Relaxed crystal structures

Ca2(PO4)Cl (Pbcm), relaxed in r2SCAN:
{"group": "Pbcm", "cell": {"a": 6.167, "b": 6.98, "c": 10.791}, "sites": [["Ca", "4c", 0.6325, 0.25, 0], ["Ca", "4d", 0.13, 0.4713, 0.25], ["P", "4c", 0.136, 0.25, 0], ["Cl", "4d", 0.5132, 0.2129, 0.25], ["O", "8e", -0.0119, 0.2283, 0.1151], ["O", "8e", 0.283, 0.424, 0.023]]}

Ca2(PO4)Br (Pbcm), relaxed in r2SCAN:
{"group": "Pbcm", "cell": {"a": 6.123, "b": 7.055, "c": 10.956}, "sites": [["Ca", "4c", 0.6262, 0.25, 0], ["Ca", "4d", 0.1087, 0.4724, 0.25], ["P", "4c", 0.1274, 0.25, 0], ["Br", "4d", 0.466, 0.1539, 0.25], ["O", "8e", -0.0238, 0.2318, 0.1135], ["O", "8e", 0.2746, 0.4227, 0.0222]]}

Ba2(PO4)I (Pbcm), relaxed in r2SCAN:
{"group": "Pbcm", "cell": {"a": 6.866, "b": 7.781, "c": 11.986}, "sites": [["Ba", "4c", 0.6278, 0.25, 0], ["Ba", "4d", 0.1019, 0.4552, 0.25], ["P", "4c", 0.1256, 0.25, 0], ["I", "4d", 0.4055, 0.0414, 0.25], ["O", "8e", -0.0102, 0.2148, 0.1015], ["O", "8e", 0.2577, 0.4035, 0.0308]]}

Sb(PO4)F2 (P4/n), relaxed in r2SCAN:
{"group": "P4/n", "origin": 2, "cell": {"a": 6.277, "c": 6.604}, "sites": [["Sb", "2c", 0.25, 0.25, 0.3641], ["P", "2b", 0.25, 0.75, 0.5], ["F", "2c", 0.25, 0.25, 0.0832], ["F", "2c", 0.25, 0.25, 0.6493], ["O", "8g", 0.2991, 0.5612, 0.3603]]}

Be2(PO4)I (R-3), relaxed in r2SCAN:
{"group": "R-3", "cell": {"a": 4.613, "c": 40.946}, "sites": [["Be", "6c", 0, 0, 0.2957], ["Be", "6c", 0, 0, 0.0697], ["P", "6c", 0, 0, 0.3705], ["I", "6c", 0, 0, 0.1238], ["O", "6c", 0, 0, 0.3341], ["O", "18f", 0.3353, 0.3513, 0.0502]]}

Ca2(PO4)I (Pbcm), relaxed in r2SCAN:
{"group": "Pbcm", "cell": {"a": 6.171, "b": 7.152, "c": 11.215}, "sites": [["Ca", "4c", 0.624, 0.25, 0], ["Ca", "4d", 0.0875, 0.4678, 0.25], ["P", "4c", 0.1202, 0.25, 0], ["I", "4d", 0.4262, 0.0902, 0.25], ["O", "8e", -0.0321, 0.2297, 0.1106], ["O", "8e", 0.2671, 0.4188, 0.0253]]}

Ca2(PO4)I (P21/c), relaxed in r2SCAN:
{"group": "P2_1/c", "cell": {"a": 8.885, "b": 8.627, "c": 8.037, "beta": 111.78}, "sites": [["Ca", "4e", 0.1369, 0.199, 0.0341], ["Ca", "4e", 0.2432, 0.6755, 0.946], ["P", "4e", 0.0445, 0.9524, 0.7436], ["I", "4e", 0.4864, 0.1292, 0.7304], ["O", "4e", 0.0737, 0.1242, 0.7183], ["O", "4e", 0.109, 0.9183, 0.9462], ["O", "4e", 0.1285, 0.8376, 0.6605], ["O", "4e", 0.8592, 0.9251, 0.6622]]}

Ba2(PO4)I (P21/c), relaxed in BEEF-vdW:
{"group": "P2_1/c", "cell": {"a": 9.697, "b": 9.419, "c": 9.003, "beta": 111.79}, "sites": [["Ba", "4e", 0.1547, 0.1928, 0.0395], ["Ba", "4e", 0.2463, 0.6701, 0.9525], ["P", "4e", 0.039, 0.9435, 0.7393], ["I", "4e", 0.4968, 0.0884, 0.7504], ["O", "4e", 0.0673, 0.1001, 0.7088], ["O", "4e", 0.0962, 0.9166, 0.9234], ["O", "4e", 0.1165, 0.8344, 0.6668], ["O", "4e", 0.8674, 0.9158, 0.6683]]}
